Relaxed surfaces of Eu2SrZn (Cmcm)

Miller indices refer to the conventional cell with roughly a = 4.2 Å, b = 13.6 Å, c = 10.3 Å. A slab's termination, or an adsorbate's site, needn't be the most stable one. Unless it was free, the lattice is the bulk crystal's, which may come from another functional.

A (112) slab (16 Eu, 8 Sr and 8 Zn atoms, net moment 126.2 μB), relaxed in r2SCAN+rVV10:
32
Lattice="6.8976 0 0 2.7608 13.1297 0 0 0 26.795" pbc="T T F"
Eu 3.409 5.469 7.644
Zn 1.951 2.83 8.224
Sr 5.559 8.725 8.391
Eu 4.981 12.807 8.464
Sr 5.599 1.95 8.623
Eu 8.695 10.979 8.694
Zn 2.313 7.973 9.372
Eu 7.305 5.347 9.618
Zn 0.383 0.072 10.948
Eu 2.356 2.603 11.138
Sr 4.026 6.114 11.533
Eu 3.703 10.103 11.596
Eu 7.347 8.404 11.928
Sr 6.964 12.355 11.904
Eu 5.99 2.736 12.659
Zn 7.85 5.327 12.693
Eu 0.904 0.029 14.136
Zn 8.702 10.568 14.102
Sr 2.69 3.539 14.891
Eu 2.307 7.491 14.867
Eu 5.951 5.791 15.198
Sr 5.628 9.78 15.262
Eu 4.538 0.162 15.657
Zn 6.51 2.693 15.847
Eu 2.349 10.548 17.177
Zn 7.341 7.921 17.423
Eu 7.857 4.916 18.101
Sr 1.295 0.815 18.172
Eu 4.673 3.087 18.331
Sr 4.095 7.169 18.404
Zn 7.703 13.064 18.571
Eu 6.245 10.425 19.151

A (130) slab (16 Eu, 8 Sr and 8 Zn atoms, net moment 126.2 μB), relaxed in r2SCAN+rVV10 with the first 16 atoms held:
32
Lattice="9.2555 0 0 0 10.1901 0 0 0 26.3552" pbc="T T F"
Zn 3.804 2.548 10.815
Sr 7.152 2.548 11.077
Eu 1.374 0.587 11.47
Eu 1.374 4.508 11.47
Eu 4.789 5.682 11.8
Eu 4.789 9.603 11.8
Sr 8.266 7.643 12.193
Zn 2.358 7.643 12.455
Zn 0.718 2.548 13.9
Sr 4.065 2.548 14.163
Eu 7.543 0.587 14.555
Eu 7.543 4.508 14.555
Eu 1.703 5.682 14.885
Eu 1.703 9.603 14.885
Sr 5.18 7.643 15.278
Zn 8.527 7.643 15.54
Sr 0.977 2.548 8.027
Zn 6.921 2.548 7.995
Eu 4.407 0.609 8.39
Eu 4.407 4.486 8.39
Eu 7.773 5.656 8.782
Eu 7.773 9.629 8.782
Sr 2.139 7.643 9.151
Zn 5.421 7.643 9.375
Zn 6.91 2.548 16.98
Sr 0.937 2.548 17.204
Eu 4.559 0.561 17.574
Eu 4.559 4.534 17.574
Eu 7.925 5.704 17.965
Eu 7.925 9.581 17.965
Sr 2.099 7.643 18.328
Zn 5.41 7.643 18.36

A (100) slab (24 Eu, 12 Sr and 12 Zn atoms, net moment 187.7 μB), relaxed in r2SCAN+rVV10:
48
Lattice="10.1901 0 0 0 13.0869 0 0 0 26.3696" pbc="T T F"
Eu 5.522 2.135 7.706
Eu 9.763 2.135 7.706
Sr 7.643 6.071 7.689
Sr 2.548 7.015 7.689
Eu 0.427 10.952 7.706
Eu 4.668 10.952 7.706
Zn 2.548 3.526 8.115
Zn 7.643 9.561 8.115
Zn 7.643 3.332 9.759
Zn 2.548 9.755 9.759
Sr 2.548 0.718 9.852
Sr 7.643 12.368 9.852
Eu 0.508 4.665 10.123
Eu 4.587 4.665 10.123
Eu 5.603 8.422 10.123
Eu 9.682 8.422 10.123
Eu 5.713 1.961 12.042
Eu 9.572 1.961 12.042
Eu 0.618 11.126 12.042
Eu 4.477 11.126 12.042
Zn 2.548 3.302 12.075
Zn 7.643 9.784 12.075
Sr 7.643 5.748 12.167
Sr 2.548 7.339 12.167
Sr 2.548 0.796 14.203
Sr 7.643 12.291 14.203
Zn 7.643 3.241 14.294
Eu 0.618 4.582 14.328
Eu 4.477 4.582 14.328
Eu 5.713 8.505 14.328
Eu 9.572 8.505 14.328
Zn 2.548 9.846 14.294
Eu 5.603 1.879 16.246
Eu 9.682 1.879 16.246
Eu 0.508 11.208 16.246
Eu 4.587 11.208 16.246
Sr 7.643 5.825 16.518
Sr 2.548 7.262 16.518
Zn 2.548 3.211 16.611
Zn 7.643 9.876 16.611
Zn 7.643 3.018 18.255
Zn 2.548 10.069 18.255
Sr 2.548 0.472 18.681
Eu 0.427 4.409 18.663
Eu 4.668 4.409 18.663
Eu 5.522 8.678 18.663
Eu 9.763 8.678 18.663
Sr 7.643 12.615 18.681

A (152) slab (36 Eu, 18 Sr and 18 Zn atoms, net moment 284.5 μB), relaxed in r2SCAN+rVV10:
72
Lattice="12.3051 0 0 5.414 11.5119 0 0 0 34.7635" pbc="T T F"
Sr 7.34 5.913 7.995
Eu 4.672 9.139 8.42
Eu 9.515 2.647 9.11
Eu 6.834 0.072 9.333
Zn 6.223 3.125 9.304
Eu 3.885 5.316 9.673
Sr 8.502 9.627 9.916
Zn 15.396 11.229 10.006
Eu 12.892 1.376 10.383
Zn 6.269 7.278 10.703
Eu 10.54 6.231 10.832
Sr 13.863 8.338 10.828
Eu 7.517 4.498 11.597
Sr 4.25 2.046 11.871
Zn 10.779 3.276 11.879
Eu 4.964 9.779 12.051
Eu 13.563 4.765 12.496
Sr 8.771 0.819 12.733
Zn 7.734 11.026 12.772
Eu 11.002 10.055 12.941
Eu 8.216 7.906 13.409
Zn 11.692 7.093 13.652
Sr 4.663 6.07 13.757
Eu 12.679 1.711 14.039
Eu 14.231 8.786 14.632
Sr 9.857 4.527 14.738
Zn 3.064 3.292 14.876
Eu 6.335 2.65 15.155
Eu 3.609 0.245 15.586
Zn 12.305 11.051 15.726
Sr 5.562 9.749 15.977
Eu 13.419 5.517 16.074
Eu 9.609 1.001 16.62
Sr 10.574 8.292 16.7
Zn 3.771 7.069 16.852
Eu 7.124 6.272 17.028
Eu 4.344 4.057 17.735
Zn 7.698 3.26 17.911
Sr 13.2 2.037 18.063
Eu 14.164 9.329 18.143
Eu 10.354 4.813 18.689
Sr 5.906 0.581 18.786
Zn 16.882 10.791 19.037
Eu 7.859 10.085 19.178
Eu 5.133 7.68 19.608
Zn 8.404 7.037 19.887
Sr 13.916 5.802 20.025
Eu 9.542 1.544 20.132
Eu 11.095 8.619 20.725
Sr 6.806 4.26 21.006
Zn 12.082 3.236 21.112
Eu 3.253 2.423 21.355
Eu 0.466 0.274 21.822
Sr 15.002 9.51 22.03
Zn 9.148 10.816 21.992
Eu 10.21 5.565 22.268
Eu 6.504 0.551 22.712
Zn 12.994 7.053 22.884
Sr 7.218 8.283 22.892
Eu 3.952 5.832 23.167
Sr 9.911 1.991 23.935
Eu 13.234 4.098 23.931
Zn 5.199 3.051 24.061
Eu 10.881 8.954 24.38
Sr 2.966 0.702 24.848
Zn 13.791 10.612 24.757
Eu 7.583 5.013 25.09
Eu 16.939 10.258 25.431
Zn 5.246 7.205 25.46
Eu 14.258 7.682 25.653
Eu 6.796 1.191 26.344
Sr 4.128 4.417 26.768
